Relaxed structures from a DFT study of interstitial H near the interface of amorphous SiO2 on amorphous InGaZnO4 (model 2)

They can include metastable forms and reference structures, such as a clean host or a free molecule. Learned potentials proposed many of the starting structures, and made any amorphous part.

A periodic cell (Ga20HIn20O150Si35Zn20, net moment 1 μB), relaxed in HSE06:
246
Lattice="11 0 0 0 11 0 0 0 26.7144" pbc="T T T"
In 10.926 9.141 0.033
O 6.91 1.322 0.061
O 3.444 9.108 0.063
Zn 8.926 1.121 0.172
O 7.17 3.829 0.502
Zn 10.636 3.41 0.559
O 6.716 6.798 0.661
Zn 5.866 0.008 0.889
O 6.819 9.359 0.933
O 9.698 10.573 0.984
Zn 2.587 7.651 1.137
Ga 2.495 10.576 1.095
O 9.87 7.854 1.298
O 9.412 2.364 1.695
Zn 2.288 2.685 1.704
Zn 10.958 6.278 1.679
O 4.218 0.012 1.754
O 1.421 9.203 1.796
O 0.867 4.143 1.911
O 9.073 5.339 1.976
O 4.021 6.738 1.979
O 1.618 0.939 2.094
In 8.588 9.21 2.281
Zn 10.486 0.808 2.444
In 7.911 3.462 2.623
In 5.933 6.678 2.594
O 3.555 3.51 2.825
O 1.446 6.794 2.873
H 3.799 8.05 2.994
In 2.945 5.398 3.323
O 6.587 2.046 3.373
O 7.592 7.671 3.449
Ga 4.593 10.347 3.451
O 8.933 10.837 3.54
O 6.827 5.108 3.644
Ga 1.419 8.503 3.626
O 3.506 8.79 3.601
In 0.173 3.704 3.843
Ga 8.72 6.051 3.753
O 6.365 10.205 3.765
Zn 4.775 2.488 3.932
Zn 1.88 0.815 4.197
O 0.166 1.7 4.195
Ga 7.34 0.705 4.431
O 9.224 4.148 4.352
O 3.823 0.662 4.452
O 4.492 6.347 4.507
O 10.105 6.891 4.566
O 0.904 10.006 4.59
Zn 10.072 0.148 5.147
O 1.641 4.691 5.083
Zn 6.907 8.698 5.125
Ga 5.802 5.178 5.322
O 4.584 3.706 5.516
O 1.823 7.802 5.502
O 8.618 1.404 5.622
Ga 3.708 7.717 5.606
O 4.992 9.053 5.925
O 8.301 9.618 6.127
O 6.162 0.984 6.237
Ga 2.826 3.647 6.156
In 0.244 6.376 6.184
O 6.664 6.772 6.154
O 2.419 1.828 6.306
In 9.057 3.287 6.386
O 7.067 4.25 6.41
In 4.266 0.153 6.515
Ga 1.096 9.524 6.46
O 0.021 0.028 6.887
O 3.985 6.733 7.148
O 9.55 5.307 7.163
Zn 7.865 0.409 7.282
Zn 6.202 2.705 7.29
Ga 7.749 5.819 7.338
O 2.706 9.889 7.257
Ga 0.918 1.533 7.409
O 10.917 3.061 7.362
Zn 5.615 7.796 7.508
O 10.9 8.368 7.458
Ga 9.067 8.863 7.582
O 2.858 4.142 7.907
O 8.083 2.296 8.123
O 1.067 6.116 8.211
Ga 2.962 5.963 8.428
O 8.229 7.426 8.355
O 4.409 0.64 8.599
Zn 10.945 4.534 8.648
O 8.397 10.146 8.792
Zn 3.345 2.525 8.891
O 5.435 3.078 9.019
O 1.655 1.481 9.091
O 7.17 5.302 9.077
O 5.45 8.794 9.059
In 3.56 9.721 9.175
Ga 0.665 7.849 9.258
O 2.573 7.765 9.585
Ga 8.607 2.714 9.817
Ga 8.703 6.209 9.831
Ga 5.652 4.665 9.934
O 4.145 5.747 9.87
Zn 9.844 10.595 10.039
O 0.512 9.601 10.055
O 9.966 1.531 10.186
O 9.482 4.409 10.152
O 10.315 7.108 10.247
In 7.061 8.996 10.296
In 5.288 1.356 10.423
Ga 0.695 2.006 10.54
O 3.718 2.661 10.861
O 1.05 3.808 10.89
O 7.366 2.168 11.106
O 3.491 10.575 11.064
Ga 3.679 7.089 11.171
O 7.866 7.163 11.187
O 6.109 10.651 11.308
O 8.736 9.76 11.535
Ga 2.751 3.916 11.687
O 5.93 4.761 11.761
In 1.576 10.118 11.757
Zn 10.579 4.685 11.925
O 5.279 7.868 11.892
O 0.922 1.104 12.111
O 2.974 5.687 12.271
In 9.647 7.965 12.259
O 2.695 8.274 12.31
In 7.647 0.423 12.431
Zn 6.921 3.398 12.684
O 10.759 6.322 12.846
In 6.676 6.437 12.773
In 4.396 9.648 12.751
Zn 1.444 7.057 13.197
O 0.301 9.068 13.313
O 6.206 1.822 13.488
O 2.625 3.419 13.457
O 10.345 3.449 13.611
O 8.081 4.724 13.563
O 8.148 7.587 13.838
O 2.432 10.5 13.807
O 8.962 0.677 13.885
In 0.971 2.114 13.886
O 5.58 10.467 14.19
In 3.47 5.094 14.275
O 5.283 6.224 14.428
Si 1.136 9.859 14.492
Si 9.181 4.073 14.582
Si 5.62 0.978 14.748
O 0.164 0.061 15.018
O 2.173 6.507 15.085
O 4.175 1.547 15.218
Si 9.529 10.95 15.169
O 8.326 2.996 15.443
Si 8.165 8.088 15.372
O 8.998 9.454 15.375
O 4.032 8.232 15.643
O 1.65 2.456 15.733
Si 5.304 7.235 15.726
O 9.874 4.984 15.753
O 6.605 8.146 15.826
O 1.447 8.918 15.761
O 6.601 1.125 16.043
Si 3.178 2.412 16.12
Si 2.524 7.766 16.056
O 3.879 3.987 16.151
O 9.182 0.747 16.521
Si 7.988 1.823 16.491
O 8.848 7.186 16.503
O 5.096 6.218 16.969
Si 9.41 5.8 17.071
Si 4.659 4.736 17.419
O 2.534 7.482 17.63
O 3.191 1.939 17.652
O 5.931 3.883 17.825
O 8.268 5.025 17.912
O 7.961 2.385 18.002
O 10.575 6.149 18.135
O 0.765 0.76 18.364
Si 7.403 3.803 18.494
O 3.648 4.807 18.647
Si 2.029 1.75 18.747
O 1.401 3.159 19.225
Si 2.572 7.887 19.189
O 9.884 9.742 19.194
O 2.984 9.425 19.43
Si 10.858 0.027 19.503
Si 10.859 6.517 19.69
O 1.133 7.496 19.782
O 2.893 1.055 19.931
O 3.644 7.018 20.008
O 7.345 3.833 20.099
Si 3.786 5.427 20.141
O 9.909 1.104 20.275
O 9.688 7.401 20.395
O 0.114 5.112 20.474
Si 9.293 8.964 20.533
Si 2.55 10.583 20.482
Si 1.25 3.96 20.62
O 0.953 10.495 20.585
O 5.233 5.209 20.741
O 7.7 9.018 20.88
O 2.635 4.713 21.009
Si 6.486 4.417 21.335
Si 9.369 0.564 21.71
O 0.972 2.831 21.741
O 7.751 0.502 21.811
O 9.804 9.959 21.765
O 3.185 10.456 21.93
Si 7.239 9.972 22.137
O 5.89 3.211 22.222
O 7.358 5.46 22.168
O 5.649 9.826 22.221
O 9.996 1.498 22.861
Si 4.413 10.557 22.942
Si 0.423 2.222 23.12
O 4.9 1.042 23.325
O 8.817 7.379 23.323
O 9.612 4.972 23.352
Si 8.253 5.861 23.441
Si 5.31 2.573 23.561
O 7.827 9.694 23.632
O 1.321 1.161 23.97
O 3.938 3.284 24.114
O 0.431 3.431 24.176
O 0.946 5.933 24.276
Si 8.851 8.643 24.331
O 3.908 9.841 24.284
Si 10.754 4.848 24.455
O 6.44 2.769 24.714
O 7.498 5.595 24.811
O 3.163 7.32 24.84
O 10.279 9.164 24.8
Si 3.974 8.641 25.34
Si 2.056 6.275 25.394
O 5.545 8.288 25.487
Si 1.137 1.243 25.592
Si 3.443 3.428 25.64
O 8.14 8.157 25.73
O 2.823 4.898 25.88
O 10.184 4.861 25.994
O 10.707 1.785 26.109
O 2.309 2.335 26.165
O 1.464 10.8 26.24
Si 6.313 2.789 26.332
Si 6.749 8.18 26.527
O 4.71 3.046 26.608
O 1.264 6.932 26.649
In 8.279 5.578 26.689

A periodic cell (Ga40HIn40O300Si70Zn40, charge +1), relaxed in HSE06:
491
Lattice="11 11 0 -11 11 0 0 0 26.7144" pbc="T T T"
In -2.68 5.688 0.056
In -0.014 9.044 0.09
O -7.484 9.055 0.144
O 3.528 9.059 0.114
O 6.953 12.387 0.124
O -4.069 12.475 0.121
In 0.023 20.024 0.083
Zn 9.014 12.115 0.221
Zn -1.986 12.156 0.21
In -2.477 16.927 0.221
O -3.776 3.883 0.528
O -3.742 15.015 0.52
Zn -0.317 3.499 0.638
Zn -0.309 14.516 0.624
O 6.7 6.847 0.708
O -4.283 6.897 0.749
O 6.834 9.433 0.83
O -4.172 9.48 0.898
Zn -5.116 11.14 0.948
Zn 5.867 11.094 0.931
O 9.742 10.492 0.99
O -1.259 10.567 0.985
Ga -8.461 10.528 1.118
Ga 2.54 10.537 1.11
Zn 2.675 7.575 1.229
Zn 2.68 18.565 1.245
O -1.3 18.736 1.238
O -1.225 7.876 1.372
O 3.981 6.266 1.707
O -1.526 13.404 1.742
Zn 2.323 13.585 1.735
O 3.976 17.255 1.719
O -1.521 2.361 1.751
Zn 2.313 2.565 1.766
O 1.466 9.182 1.809
O -6.77 11.033 1.796
O 4.233 11.007 1.798
O 1.435 20.171 1.814
O 0.964 4.061 2.042
O 0.963 15.077 2.024
O -1.957 5.327 2.055
O -1.896 16.312 2.148
O -9.377 11.844 2.166
O 1.634 11.866 2.156
Zn -0.287 6.543 2.344
In -2.499 9.249 2.285
In 8.482 9.222 2.256
Zn -0.447 11.756 2.437
Zn -0.283 17.578 2.421
Zn -0.451 0.738 2.454
In -3.105 3.422 2.597
In 5.737 6.642 2.606
In -5.262 6.664 2.603
In -3.099 14.443 2.609
O 1.505 6.84 2.932
O -7.48 14.36 2.964
O 3.5 14.352 2.981
O 1.51 17.85 2.951
In 2.858 5.275 3.207
In 2.868 16.275 3.226
O 7.48 7.636 3.427
O -4.399 13.031 3.38
O 6.598 13.016 3.387
O -3.532 7.648 3.457
Ga -6.438 10.285 3.481
Ga 4.559 10.267 3.485
O -2.074 10.836 3.539
O 8.932 10.796 3.527
O -4.245 5.075 3.642
Ga 1.637 8.595 3.638
O -7.462 8.777 3.719
O 3.534 8.763 3.725
O 6.365 10.187 3.742
O -4.233 16.076 3.659
Ga 1.65 19.605 3.657
Ga -2.508 5.983 3.804
O -4.641 10.21 3.768
In 0.088 14.634 3.846
In 0.085 3.631 3.862
Ga -2.504 16.972 3.88
Zn -6.2 13.415 4.029
Zn 4.8 13.41 4.023
O 0.146 1.648 4.23
O 0.149 12.655 4.215
Zn -9.095 11.838 4.303
Zn 1.909 11.835 4.274
O -1.857 4.051 4.373
O 4.452 6.272 4.419
O -0.921 6.688 4.403
Ga -3.644 11.684 4.434
Ga 7.353 11.666 4.425
O -1.842 15.068 4.414
O 4.446 17.28 4.427
O -0.93 17.744 4.436
O -7.14 11.638 4.516
O 3.862 11.629 4.51
O 0.92 10.017 4.613
O 0.921 21.019 4.626
O 1.552 4.667 5.083
Zn -4.113 8.692 5.121
Zn 6.892 8.689 5.115
Zn -0.917 11.115 5.149
O 1.546 15.672 5.084
Zn 10.076 11.092 5.153
Ga -5.271 16.154 5.349
Ga 5.738 16.152 5.332
Ga -7.278 7.731 5.473
Ga 3.717 7.729 5.46
O 1.789 7.79 5.539
O 1.794 18.796 5.548
O 8.619 12.339 5.638
O -6.442 14.674 5.588
O 4.558 14.677 5.583
O -2.378 12.357 5.651
O -5.965 9.021 5.972
O 5.038 9.019 5.962
Ga 2.767 3.644 6.145
In 0.243 6.367 6.116
O -4.363 6.724 6.134
O 6.658 6.732 6.121
O -2.686 9.575 6.102
O 8.322 9.565 6.097
Ga 2.769 14.644 6.141
In 0.25 17.372 6.14
O 6.172 11.962 6.243
O -4.827 11.974 6.25
O -8.671 12.84 6.261
O 2.335 12.84 6.259
In -1.992 3.244 6.389
O -3.957 4.222 6.404
In -1.982 14.25 6.418
O -3.959 15.232 6.418
Ga 1.097 9.502 6.462
In -6.677 11.068 6.53
In 4.315 11.07 6.525
Ga 1.098 20.504 6.478
O 0.004 10.996 6.915
O -0.002 21.991 6.922
O 3.968 6.689 7.029
O 3.956 17.702 7.047
O -1.456 5.315 7.081
O -1.45 16.323 7.093
Ga -3.266 5.793 7.319
O -8.297 9.895 7.271
O 2.703 9.889 7.261
Zn -3.136 11.391 7.291
Zn 7.859 11.39 7.291
Zn -4.836 13.693 7.292
Zn 6.158 13.691 7.281
Ga -3.262 16.8 7.33
Ga 0.875 1.516 7.408
O -0.142 3.036 7.373
O -0.13 8.342 7.433
Ga 0.886 12.515 7.411
O -0.131 14.037 7.395
O -0.126 19.34 7.447
Zn -5.437 7.746 7.502
Zn 5.561 7.753 7.491
Ga -1.953 8.841 7.579
Ga -1.951 19.841 7.583
O 2.814 4.139 7.898
O 2.81 15.14 7.895
O -2.95 13.281 8.142
O 8.044 13.278 8.129
O 1.048 6.107 8.161
O 1.051 17.11 8.181
O -2.791 7.396 8.333
O -2.789 18.399 8.345
Ga 2.956 5.978 8.366
Ga 2.955 16.974 8.377
Zn -0.077 4.542 8.606
O -6.593 11.631 8.595
O 4.408 11.626 8.591
Zn -0.056 15.537 8.633
O -2.628 10.121 8.784
O 8.367 10.122 8.783
Zn -7.678 13.53 8.884
Zn 3.324 13.535 8.886
O -5.598 14.082 9.017
O 5.397 14.079 9.008
O -3.833 5.269 9.06
O -5.577 8.76 9.053
O 5.421 8.753 9.052
O -9.361 12.484 9.08
O 1.647 12.482 9.085
O -3.822 16.269 9.07
Ga 0.644 7.828 9.223
In -7.454 9.715 9.181
In 3.544 9.711 9.173
Ga 0.646 18.832 9.243
O 2.553 7.747 9.533
O 2.554 18.755 9.557
Ga -2.408 2.703 9.813
O 4.161 5.776 9.809
Ga -2.316 6.197 9.817
Ga -2.397 13.706 9.824
O 4.145 16.766 9.824
Ga -2.309 17.197 9.828
Ga -5.356 15.668 9.924
Ga 5.638 15.665 9.919
O 0.487 9.581 10.036
Zn -1.182 10.581 10.031
Zn 9.81 10.581 10.037
O -1.525 4.398 10.124
O -1.515 15.4 10.137
O 0.48 20.582 10.053
O -1.051 1.516 10.174
O -0.702 7.092 10.222
O -1.041 12.516 10.185
O -0.697 18.088 10.239
In -3.978 8.981 10.3
In 7.019 8.975 10.304
In -5.72 12.366 10.412
In 5.276 12.361 10.41
Ga 0.676 1.996 10.533
Ga 0.688 12.999 10.539
O 1.033 3.792 10.896
O -7.303 13.647 10.857
O 3.702 13.653 10.861
O 1.044 14.799 10.896
Ga 3.678 7.076 11.139
O -7.537 10.565 11.061
O 3.467 10.565 11.052
O -3.646 13.168 11.107
O 7.347 13.161 11.102
O -3.151 7.15 11.173
O -3.146 18.149 11.184
Ga 3.668 18.078 11.153
O 6.081 10.65 11.291
O -4.915 10.655 11.288
O -2.295 9.748 11.525
O 8.7 9.746 11.53
Ga 2.731 3.895 11.689
In 1.551 10.108 11.736
Ga 2.742 14.905 11.697
O -5.077 15.763 11.749
O 5.923 15.761 11.742
In -9.453 10.11 11.751
Zn -0.436 4.674 11.916
O -5.733 7.872 11.877
O 5.272 7.872 11.879
Zn -0.42 15.685 11.924
O 0.9 1.097 12.108
O 0.922 12.101 12.113
O 2.985 5.67 12.243
In -1.369 7.956 12.241
O 2.678 8.255 12.263
O 2.981 16.677 12.263
In -1.369 18.96 12.256
O 2.677 19.261 12.292
In -3.388 11.412 12.434
In 7.601 11.407 12.444
In 4.365 9.643 12.748
Zn -4.085 14.401 12.682
Zn 6.909 14.398 12.678
O -0.251 6.317 12.823
In -4.337 6.432 12.768
In -6.636 9.641 12.751
O -0.247 17.324 12.843
In -4.334 17.434 12.776
Zn 1.436 7.048 13.169
Zn 1.434 18.063 13.211
O 0.29 9.062 13.286
O 0.286 20.062 13.311
O 2.605 3.416 13.461
O -4.819 12.833 13.483
O 6.179 12.836 13.489
O 2.61 14.423 13.468
O -0.673 3.452 13.614
O -2.934 4.724 13.562
O -0.662 14.461 13.619
O -2.929 15.729 13.569
O -2.857 7.577 13.824
O -8.584 10.492 13.797
O 2.435 10.466 13.788
O -2.861 18.587 13.84
In 0.947 2.111 13.887
O -2.051 11.681 13.863
O 8.928 11.652 13.886
In 0.956 13.116 13.892
O -5.429 10.475 14.163
O 5.573 10.48 14.166
In 3.456 5.093 14.265
In 3.452 16.1 14.288
O -5.731 6.227 14.415
O 5.267 6.227 14.419
Si 1.125 9.849 14.47
Si 1.118 20.861 14.489
Si -1.835 4.077 14.588
Si -1.827 15.082 14.592
Si -5.396 11.981 14.742
Si 5.601 11.985 14.75
O -10.858 11.063 15.007
O 0.16 11.064 14.981
O 2.158 6.509 15.065
Si -1.477 10.95 15.143
O 2.171 17.521 15.114
Si 9.506 10.944 15.176
O -6.837 12.541 15.234
O 4.155 12.541 15.234
O -2.001 9.452 15.343
O -2.691 2.996 15.444
Si -2.837 8.086 15.357
O 8.997 9.441 15.397
O -2.682 14 15.447
Si -2.854 19.085 15.378
O -6.968 8.246 15.623
O 4.009 8.237 15.621
O 1.635 2.442 15.731
Si -5.702 7.241 15.712
Si 5.282 7.243 15.714
O 1.418 8.912 15.745
O 1.638 13.453 15.74
O -1.145 4.986 15.764
O -4.398 8.148 15.805
O 6.579 8.16 15.808
O -1.137 15.99 15.77
O 1.437 19.929 15.761
Si 2.502 7.767 16.042
O -4.401 12.113 16.026
O 6.585 12.129 16.043
O 3.86 3.992 16.146
Si -7.84 13.413 16.125
Si 3.164 13.415 16.138
Si 2.529 18.794 16.072
O 3.868 14.99 16.164
O -2.157 7.194 16.498
O -1.816 11.743 16.498
O 9.162 11.75 16.523
Si -3.017 12.812 16.479
Si 7.969 12.83 16.499
O -2.21 18.166 16.519
O -5.912 6.223 16.954
O 5.072 6.227 16.958
Si -1.61 5.808 17.082
Si -1.599 16.803 17.094
Si 4.654 4.739 17.406
Si 4.644 15.75 17.431
O 2.52 7.496 17.617
O -7.826 12.967 17.665
O 3.177 12.957 17.674
O 2.571 18.579 17.657
O -5.056 14.894 17.779
O -2.761 5.035 17.912
O 5.906 14.895 17.866
O -3.052 13.358 17.996
O 7.939 13.397 18.009
O -2.703 15.999 17.96
O -0.459 6.16 18.164
O -0.439 17.197 18.153
O 0.777 0.778 18.431
O 0.758 11.788 18.411
Si -3.613 3.814 18.517
Si -3.605 14.778 18.482
O 3.673 4.794 18.66
O 3.63 15.857 18.655
Si -8.962 12.783 18.786
Si 2.034 12.766 18.788
Si 2.564 7.904 19.178
Si 2.593 18.948 19.228
O 1.396 3.186 19.267
O -1.131 9.788 19.255
O 1.417 14.176 19.279
O -1.073 20.771 19.282
O 2.985 9.438 19.432
O -7.986 9.473 19.536
Si -0.135 11.055 19.56
Si 10.894 11.061 19.594
Si -0.155 6.542 19.713
Si -0.126 17.559 19.706
O 1.129 7.512 19.776
O 1.139 18.548 19.785
O 3.648 7.032 19.981
O -8.072 12.111 19.963
O 2.906 12.061 19.96
O 3.654 18.056 20.035
O -3.644 3.852 20.126
Si 3.786 5.446 20.14
O -3.712 14.776 20.09
Si 3.802 16.465 20.153
O -1.069 1.127 20.364
O -1.309 7.437 20.432
O -1.054 12.141 20.358
O 0.112 5.144 20.507
Si 2.566 10.585 20.505
O 0.142 16.155 20.49
O -1.292 18.425 20.452
Si -1.701 8.999 20.597
O 0.97 10.5 20.618
Si -8.404 10.657 20.567
Si -1.677 19.992 20.609
Si 1.247 3.993 20.66
O -10.002 10.564 20.685
Si 1.274 15 20.66
O 5.259 16.242 20.727
O 5.233 5.242 20.763
O 2.641 4.747 21.023
O -3.288 9.066 20.968
O 7.729 9.05 20.963
O 2.662 15.752 21.037
Si -4.534 15.405 21.317
Si 6.492 15.445 21.36
O 0.987 2.878 21.801
O -1.164 9.983 21.831
Si -1.581 11.593 21.795
Si 9.413 11.586 21.806
O 0.992 13.9 21.809
O 9.838 9.973 21.854
O -3.199 11.548 21.917
O 7.795 11.529 21.924
O 3.209 10.443 21.95
O -7.746 10.614 22.015
O -3.594 16.432 22.123
O -3.651 5.473 22.227
Si -3.723 10.02 22.234
Si 7.259 10.007 22.216
O 5.87 14.25 22.247
O -5.316 9.911 22.336
O 5.672 9.875 22.297
O -5.12 14.261 22.289
O -0.944 12.527 22.944
O -0.947 1.51 22.955
Si 4.412 10.6 22.988
Si -6.542 10.648 23.062
Si 0.467 2.271 23.194
Si 0.473 13.277 23.192
O 4.862 12.101 23.344
O -1.328 15.981 23.347
Si -2.657 16.875 23.326
O -2.17 18.392 23.327
O -1.407 4.962 23.417
O -2.18 7.384 23.378
Si -2.756 5.867 23.508
O -6.007 12.111 23.521
Si 5.301 13.623 23.598
O -3.125 9.72 23.719
O 7.832 9.688 23.717
Si -5.684 13.669 23.659
O -9.609 12.228 24.041
O 1.392 12.237 24.038
O 0.463 3.48 24.246
O -7.055 14.367 24.201
O 3.952 14.357 24.173
O 0.9 6.004 24.299
O 3.922 9.904 24.347
O 0.464 14.487 24.254
O 0.942 17.02 24.295
Si -2.112 8.641 24.394
O -7.082 9.921 24.384
Si -2.138 19.635 24.379
Si -0.252 4.884 24.515
Si -0.209 15.907 24.499
O 6.448 13.783 24.741
H -3.875 15.699 24.74
O 3.176 7.357 24.773
O -4.532 14.042 24.789
O -3.445 16.575 24.759
O 3.225 18.367 24.795
O -3.495 5.62 24.892
O -0.681 9.142 24.863
O -0.724 20.118 24.882
Si 3.979 8.65 25.345
Si 2.027 6.387 25.39
O 5.554 8.251 25.426
Si -6.986 8.666 25.382
Si 2.079 17.389 25.392
O -5.409 8.325 25.478
Si 1.205 1.275 25.666
Si 3.439 3.538 25.73
Si 1.211 12.291 25.664
Si 3.469 14.527 25.703
O -2.88 19.006 25.72
O -2.826 8.15 25.795
O 2.75 4.981 25.905
O 2.781 15.976 25.894
O -0.846 15.937 26.012
O -0.809 4.893 26.055
O -0.217 1.817 26.202
O -0.211 12.855 26.192
O 2.371 2.378 26.262
O -9.461 10.816 26.269
O 1.544 10.837 26.268
O 2.371 13.396 26.251
Si 6.352 13.851 26.36
Si -4.651 13.955 26.434
Si 6.71 8.189 26.512
O 1.302 7.158 26.602
Si -4.239 8.239 26.557
O 1.321 18.153 26.593
O -6.258 14.209 26.685
O 4.756 14.157 26.654
